Relaxed structures from a DFT study of these cases:
- (cyclopentadienyl)trimethoxohafnium adsorbed on amorphous Al2O3 with 7.2 OH per nm²
- the reaction O-H* + HfCp(OMe)3 → O-Hf(C5H5)(OMe)2* + MeOH (HfCp(OMe)3 = (cyclopentadienyl)trimethoxohafnium) on amorphous Al2O3 with 7.2 OH per nm²
- the reaction HfCp(OMe)3 → Hf(C5H5)(OMe)2* + OMe* (HfCp(OMe)3 = (cyclopentadienyl)trimethoxohafnium) on amorphous Al2O3 with 7.2 OH per nm²
- the reaction O-H* + HfCp(OMe)3 → O-Hf(OMe)3* + CpH (HfCp(OMe)3 = (cyclopentadienyl)trimethoxohafnium) on amorphous Al2O3 with 7.2 OH per nm²

They can include metastable forms and reference structures, such as a clean host or a free molecule. Learned potentials proposed many of the starting structures, and made any amorphous part.

A slab (Al36C7H24HfO63), relaxed in r2SCAN+rVV10 with the first 52 atoms held:
131
Lattice="10.3634 0 0 -0.0736 10.699 0 0 0 32.5" pbc="T T F"
H 0.559 4.656 6
H 9.607 0.713 6.198
H 5.632 10.403 6.731
O 0.467 5.129 6.828
O 9.748 10.666 6.761
H 9.216 6.821 7.071
O 5.081 10.394 7.52
H 5.85 3.325 7.611
H 1.074 0.032 7.696
O 8.667 6.339 7.703
O 9.895 2.857 7.856
O 7.309 9.059 7.923
O 7.394 1.112 8.008
O 5.21 2.731 8.013
O 2.407 3.369 8.13
Al 9.449 4.684 8.081
Al 1.776 5.05 8.104
O 2.843 6.349 8.106
Al 8.641 10.293 8.097
O 1.708 0.529 8.281
Al 1.059 2.227 8.485
Al 5.694 1.061 8.626
O 7.882 4.029 8.639
O 9.609 8.793 8.656
Al 8.473 2.212 8.85
Al 5.698 9.097 8.78
Al 8.071 7.672 8.858
O 3.776 9.044 9.201
Al 3.864 3.176 9.336
O 0.419 4.942 9.326
O 9.387 0.712 9.424
Al 3.141 7.388 9.432
O 4.031 1.361 9.509
O 6.329 7.542 9.528
Al 2.936 10.63 9.5
O 5.972 10.427 9.972
Al 6.879 4.149 10.114
O 0.801 2.328 10.245
O 5.134 4.168 10.174
Al 10.305 8.272 10.16
O 1.593 7.613 10.329
O 9.011 7.104 10.36
O 7.605 2.534 10.503
O 2.728 4.054 10.619
Al 0.226 0.58 10.739
O 4.096 6.629 10.674
Al 0.954 4.024 10.782
O 1.936 10.629 10.955
O 7.274 5.504 11.122
Al 5.875 6.843 11.183
O 9.971 9.604 11.252
Al 4.009 4.947 11.604
Al 5.932 10.135 11.649
Al 8.876 5.938 11.72
O 10.052 4.567 11.947
Al 8.057 1.82 12.073
Al 1.963 7.28 12.1
O 9.778 1.333 12.199
O 6.375 8.431 12.163
O 4.419 10.523 12.501
O 6.97 0.537 12.581
O 2.46 5.657 12.566
O 5.23 5.975 12.625
O 4.556 3.55 12.735
O 0.231 7.488 12.745
Al 2.574 10.388 12.688
Al 10.065 9.194 12.919
O 2.756 8.521 13.068
O 7.7 3.131 13.175
O 2.356 1.444 13.29
O 8.629 5.969 13.538
O 0.918 10.239 13.516
Al 0.48 1.24 13.671
Al 6.059 3.341 13.745
Al 3.533 2.603 13.816
Al 9.631 4.354 13.808
Al 6.993 8.464 13.846
O 8.681 9.027 13.979
Al 5.267 0.212 14.078
O 0.348 2.943 14.265
Al 2.298 5.34 14.312
Al 5.154 6.109 14.336
O 5.106 1.912 14.498
Al 10.027 6.969 14.5
H 1.248 3.276 14.617
O 0.58 5.467 14.555
O 2.703 3.746 14.808
O 6.475 9.913 14.785
O 9.517 0.924 14.876
O 6.062 4.682 14.894
O 3.508 6.559 14.879
O 6.465 7.153 14.852
Al 2.855 8.323 14.937
O 3.722 10.082 14.889
O 1.005 8.046 15.202
Al 8.147 10.489 15.239
O 8.685 4.093 15.367
Al 7.642 5.606 15.363
Al 9.086 2.425 15.842
H 3.627 10.252 15.84
O 8.876 6.938 15.852
O 7.577 1.372 16.122
H 0.829 8.31 16.115
H 6.679 1.625 16.342
O 3.106 8.597 16.686
O 8.703 9.53 16.687
O 7.264 5.729 17.19
O 9.925 2.332 17.346
H 2.98 7.872 17.296
H 5.878 4.216 17.39
H 5.423 9.27 17.449
H 8.98 10.169 17.356
H 0.095 3.068 17.642
Hf 8.14 7.63 17.614
C 6.738 4.635 17.921
H 7.506 3.863 18.035
C 6.031 8.883 18.254
H 5.214 6.837 18.464
O 9.788 7.297 18.53
C 5.907 7.591 18.803
H 7.377 10.573 18.805
H 6.42 4.952 18.916
C 7.054 9.556 18.973
H 0.928 6.427 19.608
C 0.18 7.221 19.702
C 6.879 7.444 19.822
H 0.702 8.166 19.883
C 7.57 8.674 19.937
H 7.048 6.567 20.429
H 9.914 6.997 20.57
H 8.374 8.89 20.624

A slab (Al36C7H24HfO63), relaxed in r2SCAN+rVV10 with the first 52 atoms held:
131
Lattice="10.3634 0 0 -0.0736 10.699 0 0 0 32.5" pbc="T T F"
H 0.559 4.656 6
H 9.607 0.713 6.198
H 5.632 10.403 6.731
O 0.467 5.129 6.828
O 9.748 10.666 6.761
H 9.216 6.821 7.071
O 5.081 10.394 7.52
H 5.85 3.325 7.611
H 1.074 0.032 7.696
O 8.667 6.339 7.703
O 9.895 2.857 7.856
O 7.309 9.059 7.923
O 7.394 1.112 8.008
O 5.21 2.731 8.013
O 2.407 3.369 8.13
Al 9.449 4.684 8.081
Al 1.776 5.05 8.104
O 2.843 6.349 8.106
Al 8.641 10.293 8.097
O 1.708 0.529 8.281
Al 1.059 2.227 8.485
Al 5.694 1.061 8.626
O 7.882 4.029 8.639
O 9.609 8.793 8.656
Al 8.473 2.212 8.85
Al 5.698 9.097 8.78
Al 8.071 7.672 8.858
O 3.776 9.044 9.201
Al 3.864 3.176 9.336
O 0.419 4.942 9.326
O 9.387 0.712 9.424
Al 3.141 7.388 9.432
O 4.031 1.361 9.509
O 6.329 7.542 9.528
Al 2.936 10.63 9.5
O 5.972 10.427 9.972
Al 6.879 4.149 10.114
O 0.801 2.328 10.245
O 5.134 4.168 10.174
Al 10.305 8.272 10.16
O 1.593 7.613 10.329
O 9.011 7.104 10.36
O 7.605 2.534 10.503
O 2.728 4.054 10.619
Al 0.226 0.58 10.739
O 4.096 6.629 10.674
Al 0.954 4.024 10.782
O 1.936 10.629 10.955
O 7.274 5.504 11.122
Al 5.875 6.843 11.183
O 9.971 9.604 11.252
Al 4.009 4.947 11.604
Al 5.931 10.133 11.648
Al 8.876 5.938 11.72
O 10.052 4.567 11.947
Al 8.056 1.821 12.074
Al 1.963 7.28 12.1
O 9.776 1.332 12.198
O 6.377 8.431 12.162
O 4.418 10.522 12.499
O 6.965 0.539 12.583
O 2.46 5.657 12.567
O 5.23 5.976 12.625
O 4.556 3.551 12.735
O 0.231 7.487 12.744
Al 2.575 10.389 12.688
Al 10.067 9.193 12.918
O 2.755 8.522 13.067
O 7.699 3.131 13.175
O 2.355 1.445 13.289
O 8.63 5.969 13.538
O 0.917 10.24 13.517
Al 0.479 1.242 13.67
Al 6.058 3.341 13.745
Al 3.533 2.603 13.815
Al 9.633 4.355 13.809
Al 6.994 8.463 13.846
O 8.684 9.024 13.98
Al 5.274 0.215 14.073
O 0.351 2.944 14.261
Al 2.299 5.342 14.313
Al 5.154 6.11 14.336
O 5.105 1.913 14.496
Al 10.025 6.97 14.501
H 1.251 3.277 14.614
O 0.581 5.469 14.556
O 2.705 3.747 14.809
O 6.478 9.913 14.785
O 9.514 0.927 14.875
O 6.061 4.682 14.894
O 3.508 6.561 14.881
O 6.465 7.153 14.852
Al 2.855 8.326 14.936
O 3.726 10.083 14.885
O 1.003 8.048 15.201
Al 8.15 10.486 15.241
O 8.685 4.092 15.367
Al 7.642 5.604 15.364
Al 9.082 2.424 15.846
H 3.629 10.259 15.834
O 8.876 6.935 15.855
O 7.578 1.368 16.126
H 0.827 8.317 16.111
H 6.685 1.612 16.375
O 3.102 8.603 16.685
O 8.71 9.527 16.688
O 7.261 5.727 17.19
O 9.921 2.332 17.349
H 2.97 7.879 17.296
H 5.844 4.242 17.381
H 5.433 9.287 17.432
H 8.984 10.166 17.358
H 0.112 3.056 17.635
Hf 8.136 7.628 17.615
C 6.708 4.644 17.917
H 7.461 3.857 18.035
C 6.031 8.896 18.242
H 5.201 6.854 18.442
O 9.777 7.288 18.54
C 5.896 7.604 18.787
H 7.385 10.577 18.805
H 6.389 4.969 18.908
C 7.054 9.561 18.968
H 0.912 6.418 19.624
C 0.167 7.214 19.714
C 6.86 7.45 19.813
H 0.69 8.159 19.896
C 7.557 8.676 19.934
H 7.018 6.572 20.422
H 9.898 6.994 20.582
H 8.357 8.885 20.628

A slab (Al36H14O61), relaxed in r2SCAN+rVV10 with the first 52 atoms held:
111
Lattice="10.3634 0 0 -0.0736 10.699 0 0 0 32.5" pbc="T T F"
H 0.559 4.656 6
H 9.607 0.713 6.198
H 5.632 10.403 6.731
O 0.467 5.129 6.828
O 9.748 10.666 6.761
H 9.216 6.821 7.071
O 5.081 10.394 7.52
H 5.85 3.325 7.611
H 1.074 0.032 7.696
O 8.667 6.339 7.703
O 9.895 2.857 7.856
O 7.309 9.059 7.923
O 7.394 1.112 8.008
O 5.21 2.731 8.013
O 2.407 3.369 8.13
Al 9.449 4.684 8.081
Al 1.776 5.05 8.104
O 2.843 6.349 8.106
Al 8.641 10.293 8.097
O 1.708 0.529 8.281
Al 1.059 2.227 8.485
Al 5.694 1.061 8.626
O 7.882 4.029 8.639
O 9.609 8.793 8.656
Al 8.473 2.212 8.85
Al 5.698 9.097 8.78
Al 8.071 7.672 8.858
O 3.776 9.044 9.201
Al 3.864 3.176 9.336
O 0.419 4.942 9.326
O 9.387 0.712 9.424
Al 3.141 7.388 9.432
O 4.031 1.361 9.509
O 6.329 7.542 9.528
Al 2.936 10.63 9.5
O 5.972 10.427 9.972
Al 6.879 4.149 10.114
O 0.801 2.328 10.245
O 5.134 4.168 10.174
Al 10.305 8.272 10.16
O 1.593 7.613 10.329
O 9.011 7.104 10.36
O 7.605 2.534 10.503
O 2.728 4.054 10.619
Al 0.226 0.58 10.739
O 4.096 6.629 10.674
Al 0.954 4.024 10.782
O 1.936 10.629 10.955
O 7.274 5.504 11.122
Al 5.875 6.843 11.183
O 9.971 9.604 11.252
Al 4.009 4.947 11.604
Al 5.879 10.118 11.639
Al 8.892 5.931 11.699
O 10.051 4.541 11.948
Al 8.015 1.817 12.088
Al 1.991 7.269 12.086
O 9.743 1.321 12.216
O 6.373 8.453 12.195
O 4.385 10.539 12.501
O 6.876 0.559 12.575
O 2.48 5.652 12.572
O 5.236 5.972 12.622
O 0.267 7.419 12.658
Al 2.551 10.393 12.68
O 4.517 3.564 12.767
Al 10.094 9.12 12.895
O 2.726 8.542 13.067
O 7.638 3.124 13.181
O 2.317 1.412 13.343
O 8.61 5.919 13.508
O 0.878 10.217 13.537
Al 0.401 1.197 13.719
Al 3.499 2.585 13.835
Al 6.015 3.338 13.782
Al 9.667 4.349 13.804
Al 7.07 8.508 13.877
Al 5.383 0.239 14.027
O 8.821 8.604 13.957
O 0.306 2.91 14.334
Al 2.268 5.363 14.32
Al 5.131 6.149 14.329
Al 9.955 7.025 14.445
O 5.079 1.909 14.497
O 0.542 5.496 14.525
H 1.249 3.252 14.647
O 2.626 3.741 14.792
O 6.497 7.147 14.808
O 6.658 10.004 14.785
O 9.417 0.917 14.943
O 6.048 4.718 14.916
O 3.497 6.582 14.876
Al 2.842 8.333 14.944
O 3.996 9.904 14.917
Al 7.644 5.625 15.098
O 0.985 8.005 15.177
O 8.657 4.129 15.346
Al 8.064 10.652 15.679
Al 9.189 2.513 15.872
O 8.863 6.734 15.939
H 4.107 9.904 15.881
H 0.939 8.01 16.142
H 8.577 7.581 16.341
O 7.634 1.562 16.386
O 2.963 8.492 16.729
O 8.471 9.405 16.813
H 7.028 1.781 17.093
H 2.565 9.219 17.208
O 10.17 2.47 17.279
H 0.324 3.228 17.544
H 8.982 9.629 17.591

A slab (Al36C8H28HfO64), relaxed in r2SCAN+rVV10 with the first 52 atoms held:
137
Lattice="10.3634 0 0 -0.0736 10.699 0 0 0 32.5" pbc="T T F"
H 0.559 4.656 6
H 9.607 0.713 6.198
H 5.632 10.403 6.731
O 0.467 5.129 6.828
O 9.748 10.666 6.761
H 9.216 6.821 7.071
O 5.081 10.394 7.52
H 5.85 3.325 7.611
H 1.074 0.032 7.696
O 8.667 6.339 7.703
O 9.895 2.857 7.856
O 7.309 9.059 7.923
O 7.394 1.112 8.008
O 5.21 2.731 8.013
O 2.407 3.369 8.13
Al 9.449 4.684 8.081
Al 1.776 5.05 8.104
O 2.843 6.349 8.106
Al 8.641 10.293 8.097
O 1.708 0.529 8.281
Al 1.059 2.227 8.485
Al 5.694 1.061 8.626
O 7.882 4.029 8.639
O 9.609 8.793 8.656
Al 8.473 2.212 8.85
Al 5.698 9.097 8.78
Al 8.071 7.672 8.858
O 3.776 9.044 9.201
Al 3.864 3.176 9.336
O 0.419 4.942 9.326
O 9.387 0.712 9.424
Al 3.141 7.388 9.432
O 4.031 1.361 9.509
O 6.329 7.542 9.528
Al 2.936 10.63 9.5
O 5.972 10.427 9.972
Al 6.879 4.149 10.114
O 0.801 2.328 10.245
O 5.134 4.168 10.174
Al 10.305 8.272 10.16
O 1.593 7.613 10.329
O 9.011 7.104 10.36
O 7.605 2.534 10.503
O 2.728 4.054 10.619
Al 0.226 0.58 10.739
O 4.096 6.629 10.674
Al 0.954 4.024 10.782
O 1.936 10.629 10.955
O 7.274 5.504 11.122
Al 5.875 6.843 11.183
O 9.971 9.604 11.252
Al 4.009 4.947 11.604
Al 5.9 10.141 11.644
Al 8.897 5.931 11.684
O 10.027 4.535 11.92
Al 8.092 1.809 12.112
Al 2 7.232 12.09
O 9.796 1.309 12.196
O 6.367 8.462 12.222
O 4.394 10.538 12.494
O 6.86 0.619 12.583
O 5.242 5.967 12.61
O 0.259 7.407 12.62
O 4.584 3.538 12.696
O 2.46 5.636 12.684
Al 2.545 10.372 12.666
Al 10.094 9.135 12.887
O 2.744 8.527 13.038
O 7.761 3.193 13.223
O 2.328 1.391 13.261
O 8.605 5.913 13.479
O 0.892 10.188 13.55
Al 3.556 2.508 13.662
Al 6.061 3.343 13.731
Al 9.375 4.234 13.726
Al 0.424 1.179 13.825
Al 7.054 8.47 13.906
O 8.809 8.589 13.945
Al 5.374 0.227 14.024
O 0.136 2.95 14.263
Al 5.171 6.154 14.305
Al 9.873 7.006 14.29
O 5.111 1.918 14.464
H 1.582 3.306 14.537
Al 2.248 5.398 14.517
O 9.088 0.92 14.62
O 2.564 3.633 14.599
O 0.465 5.508 14.693
O 6.614 9.98 14.822
O 6.001 4.668 14.878
O 3.556 6.627 14.854
O 6.512 7.129 14.886
Al 2.844 8.356 14.902
O 3.914 9.988 14.893
O 0.936 7.988 15.125
O 8.771 4.23 15.59
Al 7.438 5.583 15.608
Al 8.071 10.617 15.642
H 0.653 8.74 15.664
O 0.745 1.136 15.824
Al 9.58 2.32 15.793
O 8.964 6.754 15.941
H 3.897 10.08 15.86
H 1.591 1.435 16.167
H 8.761 7.648 16.344
O 2.018 5.25 16.515
O 8.158 1.411 16.744
H 3.725 4.131 16.737
O 2.936 8.689 16.657
O 8.632 9.294 16.67
Hf -0.005 5.292 16.849
H 5.949 3.69 17.219
H 2.545 8.027 17.225
O 10.275 3.24 17.288
C 3.182 4.925 17.257
O 6.925 5.527 17.292
H 3.838 5.797 17.331
H 7.637 1.752 17.472
H 8.731 9.508 17.599
C 6.495 4.356 17.905
H 0.187 8.272 17.929
H 0.282 1.404 18.149
H 7.342 3.772 18.316
H 2.93 4.573 18.258
C 0.45 2.461 18.355
C 0.095 7.309 18.408
H 1.526 2.625 18.454
H 8.245 6.924 18.472
C 9.252 6.619 18.708
H 5.831 4.582 18.75
H 2.214 6.771 18.803
C 1.166 6.523 18.868
H 10.322 2.73 19.292
C 9.593 5.393 19.302
C 0.643 5.328 19.391
H 8.894 4.639 19.629
H 1.221 4.53 19.827

A slab (Al36C3H22HfO64), relaxed in r2SCAN+rVV10 with the first 52 atoms held:
126
Lattice="10.3634 0 0 -0.0736 10.699 0 0 0 32.5" pbc="T T F"
H 0.559 4.656 6
H 9.607 0.713 6.198
H 5.632 10.403 6.731
O 0.467 5.129 6.828
O 9.748 10.666 6.761
H 9.216 6.821 7.071
O 5.081 10.394 7.52
H 5.85 3.325 7.611
H 1.074 0.032 7.696
O 8.667 6.339 7.703
O 9.895 2.857 7.856
O 7.309 9.059 7.923
O 7.394 1.112 8.008
O 5.21 2.731 8.013
O 2.407 3.369 8.13
Al 9.449 4.684 8.081
Al 1.776 5.05 8.104
O 2.843 6.349 8.106
Al 8.641 10.293 8.097
O 1.708 0.529 8.281
Al 1.059 2.227 8.485
Al 5.694 1.061 8.626
O 7.882 4.029 8.639
O 9.609 8.793 8.656
Al 8.473 2.212 8.85
Al 5.698 9.097 8.78
Al 8.071 7.672 8.858
O 3.776 9.044 9.201
Al 3.864 3.176 9.336
O 0.419 4.942 9.326
O 9.387 0.712 9.424
Al 3.141 7.388 9.432
O 4.031 1.361 9.509
O 6.329 7.542 9.528
Al 2.936 10.63 9.5
O 5.972 10.427 9.972
Al 6.879 4.149 10.114
O 0.801 2.328 10.245
O 5.134 4.168 10.174
Al 10.305 8.272 10.16
O 1.593 7.613 10.329
O 9.011 7.104 10.36
O 7.605 2.534 10.503
O 2.728 4.054 10.619
Al 0.226 0.58 10.739
O 4.096 6.629 10.674
Al 0.954 4.024 10.782
O 1.936 10.629 10.955
O 7.274 5.504 11.122
Al 5.875 6.843 11.183
O 9.971 9.604 11.252
Al 4.009 4.947 11.604
Al 5.901 10.123 11.644
Al 8.889 5.944 11.684
O 10.016 4.522 11.895
Al 8.037 1.813 12.078
Al 2.015 7.218 12.095
O 9.739 1.29 12.206
O 6.375 8.453 12.216
O 4.407 10.563 12.498
O 6.879 0.59 12.577
O 5.253 5.971 12.616
O 0.274 7.396 12.605
O 4.58 3.563 12.747
O 2.486 5.63 12.707
Al 2.577 10.38 12.663
Al 10.142 9.11 12.891
O 2.767 8.531 13.021
O 7.741 3.122 13.243
O 2.326 1.43 13.293
O 8.58 5.931 13.449
O 0.927 10.217 13.513
Al 0.421 1.197 13.694
Al 3.565 2.538 13.734
Al 9.507 4.29 13.692
Al 6.068 3.369 13.792
Al 7.094 8.472 13.897
O 8.842 8.605 13.935
Al 5.414 0.233 14.036
O 0.124 2.86 14.292
Al 5.173 6.16 14.315
Al 9.874 6.994 14.318
O 5.121 1.921 14.486
O 0.431 5.411 14.522
Al 2.21 5.434 14.583
H 1.677 3.3 14.743
O 2.614 3.664 14.739
O 6.685 9.99 14.779
O 6.023 4.709 14.947
O 3.569 6.623 14.89
O 6.509 7.155 14.895
Al 2.866 8.354 14.892
O 3.964 9.971 14.889
O 9.534 0.759 15.006
O 1.004 7.945 15.037
O 8.689 4.168 15.393
Al 7.522 5.681 15.546
Al 9.222 2.437 15.633
Al 8.113 10.559 15.721
O 9.049 6.714 15.904
H 0.794 8.327 15.901
H 3.942 10.038 15.861
O 7.718 1.56 16.297
O 1.758 5.428 16.541
O 2.888 8.73 16.64
Hf 10.057 5.208 16.799
H 7.027 1.896 16.87
H 8.527 8.547 16.867
O 8.523 9.502 16.988
O 10.111 3.053 17.098
O 7.59 5.382 17.333
H 3.598 5.926 17.336
H 2.698 8.048 17.283
H 6.123 3.905 17.42
H 3.129 4.227 17.524
C 2.758 5.257 17.539
H 0.194 2.555 17.784
C 6.862 4.421 18.053
H 7.531 3.668 18.493
H 2.342 5.477 18.525
O 10.203 5.747 18.637
H 6.313 4.89 18.878
H 8.562 6.696 19.44
C 9.522 6.272 19.747
H 10.123 7.055 20.217
H 9.341 5.484 20.486

A slab (Al36C3H22HfO64), relaxed in r2SCAN+rVV10 with the first 52 atoms held:
126
Lattice="10.3634 0 0 -0.0736 10.699 0 0 0 32.5" pbc="T T F"
H 0.559 4.656 6
H 9.607 0.713 6.198
H 5.632 10.403 6.731
O 0.467 5.129 6.828
O 9.748 10.666 6.761
H 9.216 6.821 7.071
O 5.081 10.394 7.52
H 5.85 3.325 7.611
H 1.074 0.032 7.696
O 8.667 6.339 7.703
O 9.895 2.857 7.856
O 7.309 9.059 7.923
O 7.394 1.112 8.008
O 5.21 2.731 8.013
O 2.407 3.369 8.13
Al 9.449 4.684 8.081
Al 1.776 5.05 8.104
O 2.843 6.349 8.106
Al 8.641 10.293 8.097
O 1.708 0.529 8.281
Al 1.059 2.227 8.485
Al 5.694 1.061 8.626
O 7.882 4.029 8.639
O 9.609 8.793 8.656
Al 8.473 2.212 8.85
Al 5.698 9.097 8.78
Al 8.071 7.672 8.858
O 3.776 9.044 9.201
Al 3.864 3.176 9.336
O 0.419 4.942 9.326
O 9.387 0.712 9.424
Al 3.141 7.388 9.432
O 4.031 1.361 9.509
O 6.329 7.542 9.528
Al 2.936 10.63 9.5
O 5.972 10.427 9.972
Al 6.879 4.149 10.114
O 0.801 2.328 10.245
O 5.134 4.168 10.174
Al 10.305 8.272 10.16
O 1.593 7.613 10.329
O 9.011 7.104 10.36
O 7.605 2.534 10.503
O 2.728 4.054 10.619
Al 0.226 0.58 10.739
O 4.096 6.629 10.674
Al 0.954 4.024 10.782
O 1.936 10.629 10.955
O 7.274 5.504 11.122
Al 5.875 6.843 11.183
O 9.971 9.604 11.252
Al 4.009 4.947 11.604
Al 5.903 10.119 11.645
Al 8.888 5.945 11.685
O 10.018 4.525 11.896
Al 8.038 1.812 12.078
Al 2.016 7.218 12.095
O 9.739 1.288 12.206
O 6.377 8.451 12.223
O 4.408 10.56 12.496
O 6.879 0.588 12.578
O 5.252 5.972 12.616
O 0.274 7.396 12.606
O 4.579 3.56 12.741
O 2.484 5.63 12.708
Al 2.577 10.379 12.662
Al 10.141 9.112 12.89
O 2.769 8.531 13.019
O 7.742 3.121 13.241
O 2.327 1.427 13.292
O 8.579 5.931 13.452
O 0.926 10.217 13.513
Al 0.422 1.197 13.694
Al 3.565 2.537 13.731
Al 9.513 4.29 13.691
Al 6.067 3.364 13.785
Al 7.095 8.469 13.908
O 8.843 8.606 13.934
Al 5.417 0.232 14.032
O 0.127 2.862 14.287
Al 5.178 6.156 14.315
Al 9.878 6.998 14.316
O 5.121 1.918 14.482
O 0.429 5.412 14.532
Al 2.211 5.434 14.589
H 1.676 3.3 14.738
O 2.614 3.663 14.733
O 6.688 9.994 14.784
O 6.025 4.704 14.932
O 3.574 6.623 14.888
O 6.514 7.148 14.91
Al 2.874 8.352 14.89
O 3.969 9.967 14.889
O 9.538 0.764 15.011
O 1.013 7.946 15.034
O 8.696 4.172 15.39
Al 7.533 5.653 15.532
Al 9.233 2.445 15.642
Al 8.113 10.57 15.727
O 9.056 6.736 15.902
H 0.805 8.325 15.899
H 3.949 10.039 15.86
O 7.732 1.571 16.316
O 1.768 5.424 16.529
O 2.895 8.723 16.641
Hf 10.052 5.221 16.806
H 8.61 8.542 16.771
H 7.034 1.935 16.861
O 8.525 9.482 16.973
O 10.148 3.064 17.087
O 7.63 5.239 17.309
H 2.681 8.038 17.274
H 3.228 4.25 17.407
H 3.565 5.988 17.377
C 2.777 5.243 17.512
H 0.221 2.562 17.776
H 7.551 7.113 18.234
C 7.15 6.095 18.326
H 6.057 6.162 18.292
H 2.35 5.34 18.513
O 10.256 5.82 18.612
H 7.435 5.705 19.307
H 9.639 7.427 19.732
C 10.197 6.492 19.834
H 0.843 6.73 20.188
H 9.706 5.873 20.59
